Relaxed structures: amorphous In66Ga19Mg8Zn7 oxide

A learned potential made each cell by melting and quenching, and DFT then relaxed it at 0 K.

A cell of the glass, with its volume free (Ga8In28Mg3O60Zn3), relaxed in r2SCAN+rVV10:
102
Lattice="10.9782 0 0 0 10.9782 0 0 0 10.9782" pbc="T T T"
O 4.102 1.833 0.104
O 6.114 6.5 0.352
Mg 2.243 1.658 0.501
In 10.603 5.994 0.584
O 3.069 7.619 0.555
O 5.282 9.966 0.651
Zn 6.816 0.354 0.881
In 10 0.417 0.946
In 1.325 9.039 0.855
O 8.351 1.932 0.969
O 0.37 2.083 1.06
Ga 7.771 6.76 1.171
Zn 5.146 3.058 1.25
O 1.142 4.667 1.34
In 5.122 8.083 1.338
O 8.356 10.208 1.28
Mg 4.095 0.188 1.653
Ga 8.564 3.724 1.713
O 0.595 7.338 1.996
In 2.671 5.948 2.076
O 5.659 1.313 2.196
O 8.884 5.625 2.162
O 0.24 10.194 2.2
O 2.71 1.456 2.429
O 4.081 4.266 2.409
Ga 0.618 3.286 2.535
O 7.034 7.842 2.501
O 6.93 3.785 2.733
O 3.113 9.646 2.796
O 4.457 6.984 2.978
O 9.818 3.287 3.061
In 8.299 9.364 3.098
In 5.689 5.361 3.53
In 1.667 0.026 3.584
In 6.717 1.815 3.855
In 3.564 2.658 3.99
O 2.064 6.462 4.043
In 0.201 7.414 4.026
O 1.571 3.446 4.103
O 7.397 10.837 4.242
In 3.484 8.384 4.415
O 10.937 0.816 4.516
In 8.917 4.409 4.541
O 9.524 8.672 4.646
O 4.53 4.403 5.096
O 7.202 5.657 5.09
O 5.072 1.71 5.151
O 10.108 6.026 5.204
O 2.623 1.016 5.329
O 7.56 2.97 5.349
O 1.382 8.931 5.285
In 2.723 5.399 5.699
O 4.482 9.66 5.801
In 10.58 10.245 5.83
In 0.887 2.213 5.862
O 3.92 7.07 5.964
In 8.424 7.151 6.028
Ga 7.241 10.425 6.011
Ga 4.235 0.445 6.294
O 10.096 3.476 6.284
O 7.086 8.632 6.348
In 6.015 4.307 6.628
O 8.863 0.169 6.692
O 1.787 3.888 6.799
In 8.592 2.216 7.016
O 1.469 6.491 7.124
Ga 1.508 8.301 7.112
In 5.199 8.068 7.183
O 6.224 0.302 7.272
In 10.791 5.225 7.293
O 0.485 0.67 7.359
O 10.826 9.029 7.598
O 6.011 6.143 7.768
O 9.235 6.526 7.836
O 7.21 3.332 8.065
O 3.7 0.533 8.161
O 4.485 3.668 8.156
O 2.675 8.693 8.543
Mg 9.872 10.97 8.552
In 2.488 4.05 8.745
Ga 6.789 10.321 8.837
In 1.738 0.188 8.951
O 9.46 1.911 9.022
O 5.511 8.991 9.01
O 8.464 9.722 9.067
In 4.935 1.954 9.21
In 9.703 8.069 9.186
O 0.514 4.797 9.264
O 1.76 2.266 9.63
In 5.513 5.429 9.617
O 3.394 5.714 9.62
Ga 2.413 7.237 9.745
O 6.62 0.874 9.906
Zn 4.118 9.872 9.941
In 7.804 2.768 10.025
In 10.848 3.038 10.147
O 0.643 7.545 10.235
O 10.968 10.603 10.182
O 6.064 3.713 10.628
O 2.585 10.573 10.921
O 9.277 4.212 10.958
O 9.056 7.268 10.968

A cell of the glass, with its volume free (Ga8In28Mg4O61Zn3), relaxed in r2SCAN+rVV10:
104
Lattice="10.9468 0 0 0 10.9468 0 0 0 10.9468" pbc="T T T"
Ga 7.133 8.293 0.047
O 2.974 9.051 0.024
O 7.585 6.451 0.096
In 8.962 10.844 0.069
O 5.509 3.428 0.223
O 3.058 1.124 0.294
In 9.466 3.429 0.402
O 4.585 6.125 0.531
O 9.01 8.71 0.613
In 1.096 1.035 0.821
Mg 4.602 10.607 0.842
O 2.216 4.209 1.224
O 6.089 9.202 1.243
Mg 4.018 2.634 1.338
In 6.329 5.092 1.302
O 0.259 7.336 1.269
Ga 3.443 5.515 1.837
O 7.933 3.63 1.869
In 2.047 8.821 1.928
O 8.3 0.356 1.981
O 10.802 2.188 2.035
O 0.22 10.347 1.954
O 5.175 1.165 2.062
Ga 10.177 8.719 2.115
O 10.437 4.659 2.379
O 3.745 9.817 2.531
O 4.597 4.25 2.627
Zn 7.358 9.745 2.617
Ga 1.112 3.501 2.705
O 2.974 7.053 2.689
In 6.907 1.919 2.776
O 6.314 6.699 2.812
Mg 9.935 0.763 3.051
O 2.469 2.227 3.163
In 4.884 8.206 3.249
In 0.561 6.339 3.274
O 8.836 8.662 3.41
O 0.674 8.4 3.546
Ga 9.276 3.733 3.591
Zn 4.194 0.431 3.663
O 8.599 1.969 4.002
O 1.82 4.818 3.957
In 7.979 6.687 4.011
O 6.263 9.757 4.206
O 7.792 4.583 4.344
In 3.885 3.469 4.41
O 5.405 1.923 4.579
O 9.935 6.311 4.707
O 10.783 0.415 4.797
O 10.763 3.141 4.781
Mg 1.593 1.477 4.868
O 2.9 0.115 5.026
In 10.737 9.333 5.152
O 4.123 8.191 5.264
Ga 7.177 9.078 5.659
O 5.245 4.529 5.837
O 6.794 7.262 5.767
In 9.458 1.701 6.004
O 2.599 2.956 6.021
Ga 7.094 4.083 5.97
In 1.006 4.398 5.984
O 9.027 8.678 6.164
In 4.769 6.596 6.291
In 3.06 9.63 6.427
In 5.838 1.169 6.451
O 1.152 8.696 6.508
O 7.555 2.404 6.594
Zn 9.294 6.677 6.592
O 2.72 5.686 6.676
O 7.043 10.372 6.951
O 8.103 5.15 7.126
O 10.849 5.611 7.345
O 9.884 0.231 7.497
O 10.408 3.005 7.533
O 4.466 10.861 7.495
In 3.885 4.086 7.604
In 1.449 7.032 7.771
O 5.243 2.497 8.103
In 9.276 9.313 8.174
O 1.931 0.365 8.345
Ga 9.485 4.432 8.325
O 5.028 5.84 8.288
O 3.13 8.423 8.255
O 8.718 7.238 8.617
In 0.139 1.418 8.723
In 5.917 9.945 8.711
In 7.019 6.024 8.949
O 2.663 3.205 8.983
In 3.645 1.321 9.118
O 0.077 8.3 9.06
O 7.945 4.144 9.492
O 5.872 8.039 9.525
In 1.65 9.586 9.468
O 2.086 6.249 9.642
O 7.821 9.769 9.64
In 6.632 2.441 9.781
In 3.925 7.244 9.886
O 5.434 0.509 10.077
O 10.331 5.009 10.063
In 1.489 4.384 10.202
O 8.556 1.776 10.316
O 0.01 10.845 10.269
O 0.355 2.613 10.446
In 9.952 7.044 10.449

A cell of the glass, with its volume free (Ga8In28Mg3O60Zn3), relaxed in r2SCAN+rVV10:
102
Lattice="10.9338 0 0 0 10.9338 0 0 0 10.9338" pbc="T T T"
O 10.203 5.038 0.027
Ga 6.798 7.693 0.054
Mg 8.861 10.514 0.24
O 7.691 6.032 0.429
In 0.994 9.808 0.572
Ga 4.048 8.106 0.778
O 4.522 1.808 0.87
In 8.556 3.978 0.9
In 0.886 6.071 0.94
O 4.672 9.895 0.936
Ga 4.744 3.715 1.009
Ga 0.734 2.757 1.235
O 6.56 3.302 1.341
O 7.503 0.437 1.43
O 9.826 2.313 1.425
Ga 3.411 0.464 1.611
O 0.611 7.962 1.598
O 6.521 8.064 1.847
O 9.954 10.462 1.965
O 1.135 4.399 2.096
O 1.925 1.785 2.27
O 3.472 7.25 2.306
O 2.153 10.166 2.415
In 6.236 10.052 2.463
In 7.588 6.363 2.568
Ga 8.986 1.152 2.689
O 4.213 3.943 2.709
O 8.841 4.699 2.908
O 9.329 7.432 2.997
O 4.685 0.512 3.244
In 1.777 8.214 3.32
Ga 9.723 9.177 3.293
In 5.609 2.456 3.38
O 7.595 1.991 3.708
In 2.453 4.299 3.731
In 1.09 0.762 3.864
O 6.173 5.702 3.862
In 4.668 7.12 4.07
In 10.109 5.81 4.166
O 1.211 6.215 4.203
O 5.718 8.985 4.211
O 10.022 1.25 4.348
O 8.29 9.869 4.258
O 0.315 9.481 4.357
O 3.033 8.371 5.036
In 4.198 10.182 4.969
O 1.872 2.784 5.059
O 3.65 5.496 5.075
In 8.528 2.881 5.32
O 5.024 2.974 5.322
O 2.368 0.214 5.431
In 7.418 8.333 5.491
O 10.039 4.29 5.649
O 8.865 6.836 5.608
In 5.636 4.915 5.821
Mg 9.118 10.927 5.83
O 5.815 7.13 6.117
In 2.168 6.429 6.192
In 3.51 1.938 6.338
Zn 0.632 3.355 6.444
In 1.238 9.6 6.351
O 4.96 0.372 6.462
O 7.513 4.266 6.624
O 8.071 1.418 6.767
Ga 8.761 5.627 6.965
O 0.757 7.7 6.956
O 8.002 9.585 7.064
O 10.58 10.69 7.218
O 1.774 4.673 7.446
In 6.516 0.098 7.819
O 5.2 4.979 7.919
O 3.356 7.026 7.955
O 10.655 2.524 8.065
O 2.64 2.008 8.176
In 5.492 7.281 8.18
O 9.972 5.493 8.292
O 2.121 9.954 8.284
Zn 8.819 2.023 8.503
O 7.514 6.406 8.471
O 5.495 9.301 8.593
In 9.42 9.588 8.646
Zn 6.85 4.445 8.723
In 0.954 0.883 8.814
In 3.343 5.075 8.831
In 1.611 7.817 8.915
In 0.389 4.239 9.198
O 5.167 1.056 9.289
O 8.025 0.424 9.454
In 3.879 10.179 9.513
O 10.62 8.122 9.629
O 7.792 3.192 9.812
In 9.175 6.637 9.872
Mg 3.387 2.107 10.022
O 1.715 5.864 9.988
O 10.611 10.77 10.174
O 4.144 3.935 10.29
O 1.29 2.774 10.419
O 5.117 7.192 10.448
O 8.196 8.711 10.387
O 2.621 8.596 10.617
O 2.512 0.374 10.732
In 6.526 1.59 10.781

A cell of the glass, with its volume free (Ga8In28Mg3O60Zn3), relaxed in r2SCAN+rVV10:
102
Lattice="11.0032 0 0 0 11.0032 0 0 0 11.0032" pbc="T T T"
O 9.377 8.722 0.036
O 3.875 6.279 0.06
O 5.794 3.834 0.256
In 0.556 8.961 0.306
In 4.185 2.457 0.445
In 0.474 1.372 0.512
O 9.002 1.09 0.608
O 7.415 6.823 0.846
O 2.569 9.198 0.781
O 0.899 5.687 0.961
O 2.592 1.283 1.056
In 7.37 4.743 1.374
O 3.148 4.164 1.481
O 9.498 4.918 1.81
Mg 5.537 9.393 1.825
O 0.573 10.72 1.9
In 8.593 8.087 2.045
Ga 2.609 10.613 2.006
O 10.803 8.067 2.09
O 0.218 2.65 2.207
In 4.376 5.926 2.158
In 7.963 0.703 2.329
O 7.815 2.847 2.353
O 7.392 9.711 2.395
O 4.706 7.875 2.663
O 4.377 10.761 2.712
Ga 9.587 3.27 2.825
In 10.95 6.049 2.822
In 2.116 3.36 3.137
O 6.144 5.2 3.056
Zn 0.195 0.85 3.496
O 4.2 2.863 3.505
Ga 0.541 8.969 3.575
O 2.208 9.668 3.661
O 8.791 7.057 3.847
O 6.58 0.872 3.903
Ga 4.74 1.167 3.863
O 9.37 1.308 3.905
O 3.186 5.524 3.983
O 1.784 1.572 4.243
O 0.758 4.632 4.195
In 3.887 8.658 4.331
O 9.075 3.988 4.486
O 0.573 7.297 4.475
O 10.215 9.75 4.5
Mg 7.778 2.39 4.671
In 7.552 5.57 4.767
In 4.759 4.457 4.902
Zn 6.738 10.287 5.013
Ga 1.98 6.337 5.219
O 6.545 3.612 5.496
Mg 9.427 0.16 5.59
O 4.463 0.949 5.698
O 5.763 6.218 5.653
In 9.498 8.044 5.675
O 5.308 9.232 5.723
O 3.082 7.639 5.944
In 10.562 4.403 5.957
In 2.441 1.653 6.182
O 8.14 9.654 6.248
O 7.688 1.195 6.279
O 8.939 6.079 6.407
O 3.81 3.388 6.596
O 1.129 5.67 6.752
In 5.783 2.268 6.938
Zn 4.303 10.358 7.036
O 10.613 0.4 7.102
O 1.043 2.955 7.077
In 4.928 7.363 7.122
O 10.718 8.443 7.321
O 2.544 0.02 7.467
O 9.4 3.615 7.471
Ga 7.631 10.899 7.636
In 2.454 4.34 7.954
In 0.877 10.006 8.038
O 5.8 0.364 8.069
In 8.109 5.002 8.206
In 10.449 2.064 8.284
O 3.834 5.971 8.263
In 0.378 6.838 8.402
O 6.416 3.51 8.521
O 4.55 8.973 8.502
O 6.604 6.429 8.755
O 8.494 1.106 8.901
O 7.491 9.614 9.169
O 9.547 6.302 9.361
O 1.199 5.226 9.463
O 1.504 8.31 9.45
In 5.15 4.989 9.552
Ga 5.704 10.34 9.68
O 3.364 3.671 9.848
In 7.864 7.592 9.962
O 0.19 10.754 10.003
O 0.051 2.803 10.129
In 7.29 2.368 10.204
In 3.574 8.194 10.219
In 9.084 10.598 10.235
O 8.35 4.148 10.394
In 10.367 4.741 10.742
O 5.766 0.994 10.795
Ga 2.377 5.049 10.972
O 5.38 9.093 10.964

A cell of the glass, with its volume free (Ga8In28Mg4O61Zn3), relaxed in r2SCAN+rVV10:
104
Lattice="10.9253 0 0 0 10.9253 0 0 0 10.9253" pbc="T T T"
O 5.241 1.502 0.018
In 8.823 6.598 0.123
O 9.763 8.47 0.087
In 7.322 0.891 0.208
O 6.787 6.373 0.298
O 3.65 6.349 0.521
O 6.871 9.604 0.539
O 1.385 5.078 0.717
O 1.348 10.82 0.706
O 3.879 9.311 0.92
O 9.1 0.274 1.197
O 10.831 2.284 1.543
O 1.395 8.119 1.513
In 5.596 5.428 1.639
Zn 1.89 1.991 1.679
Ga 2.158 6.501 1.703
Mg 8.734 9.289 1.676
O 4.207 3.851 1.759
O 9.828 5.904 1.791
In 5.68 8.628 1.926
Ga 4.895 2.055 1.999
O 3.49 0.848 2.165
O 6.715 1.71 2.191
In 0.042 4.223 2.155
In 2.128 9.862 2.455
O 7.748 7.816 2.709
O 7.223 4.763 2.805
O 4.887 6.98 2.826
Zn 10.095 0.962 2.935
O 1.787 2.94 3.366
O 6.035 9.989 3.424
Ga 7.102 3.11 3.529
O 2.189 5.926 3.487
In 8.762 6.13 3.543
O 0.573 10.691 3.592
Mg 7.402 0.454 3.705
O 8.667 2.014 3.827
In 3.445 4.134 3.803
O 8.815 9.979 3.772
O 5.129 2.725 3.935
O 10.206 4.535 4.117
O 3.09 9.1 4.073
In 3.726 7.219 4.586
In 7.401 8.645 4.745
In 4.598 10.234 4.927
In 10.454 9.469 5.018
O 4.517 5.36 5.109
O 10.331 7.274 5.055
In 1.852 1.945 5.307
In 0.738 5.596 5.307
O 7.24 3.51 5.425
O 7.761 6.602 5.435
O 6.489 0.501 5.532
O 5.46 8.32 5.532
O 10.843 1.569 5.638
In 9.375 3.045 5.552
O 3.668 0.988 5.723
O 2.183 4.02 5.752
In 5.423 2.244 6.038
In 6.324 5.248 6.182
O 2.27 6.797 6.366
O 8.729 9.399 6.598
O 0.662 9.956 6.658
O 10.18 4.622 6.85
O 3.54 9.433 6.904
In 9.155 6.485 7.049
In 3.382 5.056 7.165
O 8.826 1.826 7.323
O 5.084 3.804 7.336
In 7.485 0.178 7.354
Ga 4.996 8.347 7.418
O 5.031 6.473 7.512
In 10.885 0.821 7.614
O 2.024 1.548 7.627
In 1.719 8.492 7.593
Ga 3.509 0.326 7.731
O 7.633 5.151 7.947
O 6.129 9.646 7.964
O 5.16 1.309 8.089
O 10.705 7.384 8.164
In 8.969 3.55 8.706
In 9.426 9.033 8.821
O 2.264 4.695 8.931
Zn 1.704 2.803 9.072
O 7.846 7.645 9.124
O 3.072 10.259 9.233
O 10.7 2.334 9.255
In 6.143 5.982 9.28
O 10.922 10.388 9.301
Ga 5.575 2.683 9.355
O 8.027 10.629 9.374
O 5.093 7.972 9.544
In 0.74 5.926 9.62
O 1.909 7.789 9.643
Ga 6.687 9.098 9.663
O 7.423 2.601 9.804
O 9.778 5.156 9.86
O 5.053 4.33 10.021
Ga 3.56 8.015 10.546
In 10.604 0.952 10.83
O 2.565 2.406 10.765
Mg 0.74 9.064 10.816
In 3.434 0.373 10.906
Mg 3.24 4.35 10.862

A cell of the glass, with its volume free (Ga8In28Mg3O60Zn3), relaxed in r2SCAN+rVV10:
102
Lattice="10.9132 0 0 0 10.9132 0 0 0 10.9132" pbc="T T T"
O 5.505 7.716 -0.001
O 8.62 7.457 0.227
In 3.683 6.63 0.302
O 5.666 10.824 0.3
Mg 9.655 2.279 0.596
O 7.061 4.687 0.612
In 3.927 9.718 0.56
In 1.363 0.682 1.133
O 7.719 1.947 1.073
O 2.372 5.242 1.065
O 0.216 7.216 1.218
O 9.984 4.2 1.325
In 6.95 6.755 1.315
O 8.411 9.99 1.305
Ga 7.062 0.262 1.531
O 4.986 2.51 1.847
O 2.116 2.638 1.755
Ga 6.623 3.274 1.762
O 4.876 5.736 1.979
In 9.724 8.508 2.014
O 10.595 1.446 2.097
O 0.636 9.826 2.243
In 3.611 4.028 2.33
O 3.223 7.905 2.257
O 3.27 10.825 2.34
In 1.503 6.531 2.561
Ga 8.874 4.78 2.709
O 8.742 6.605 2.824
In 0.511 3.156 3.004
O 6.362 7.876 3.024
O 6.323 0.285 3.228
Ga 4.699 7.199 3.191
O 7.214 4.121 3.303
Mg 10.424 0.028 3.512
In 4.462 1.224 3.522
In 2.241 9.44 3.598
O 1.658 4.859 3.767
O 9.332 9.22 4.022
O 9.898 4.144 4.136
O 4.211 3.378 4.232
O 9.149 1.118 4.443
O 1.196 7.517 4.442
Zn 8.205 7.459 4.489
In 7.695 10.573 4.642
O 1.321 2.42 4.816
O 4.517 6.327 4.857
O 3.734 8.858 4.961
O 0.889 10.394 4.993
In 5.905 4.427 5.078
In 0.165 5.504 5.328
O 4.065 0.794 5.57
In 9.026 2.765 5.616
O 7.083 8.732 5.608
Mg 2.819 7.203 5.706
In 2.737 3.597 5.816
O 7.01 6.08 5.807
Ga 5.716 7.507 5.799
O 9.703 6.993 5.913
O 7.037 2.96 5.995
In 10.872 8.739 5.95
In 1.03 1.062 6.326
O 1.978 5.51 6.491
O 7.149 0.197 6.607
In 5.62 1.626 6.817
O 4.575 3.605 6.795
O 9.892 4.405 6.764
In 3.607 9.887 6.847
O 10.155 1.745 7.161
O 1.859 8.292 7.151
O 9.55 9.771 7.198
O 4.716 7.981 7.281
In 8.469 6.029 7.418
Ga 7.697 9.445 7.36
O 1.833 2.644 7.601
O 1.906 10.873 7.922
O 4.691 0.183 8.247
O 7.556 7.794 8.238
In 1.835 6.403 8.433
In 10.746 3.417 8.504
In 9.446 0.501 8.643
O 6.377 5.145 8.613
In 4.612 3.952 8.815
In 5.681 7.114 8.92
O 6.19 2.305 8.997
Ga 2.328 1.459 9.143
O 0.198 7.457 9.144
O 7.581 10.42 9.146
O 9.121 5.105 9.179
O 3.77 5.886 9.201
In 1.199 9.305 9.349
Ga 6.007 0.51 9.505
O 9.12 2.382 9.597
O 0.914 4.852 9.598
In 7.587 3.78 9.712
O 3.42 2.771 9.945
O 10.364 10.21 10.061
O 0.746 2.032 10.169
O 2.863 8.327 10.291
Zn 8.613 9.208 10.356
O 2.486 0.002 10.464
In 10.269 6.112 10.599
Zn 1.855 3.633 10.856
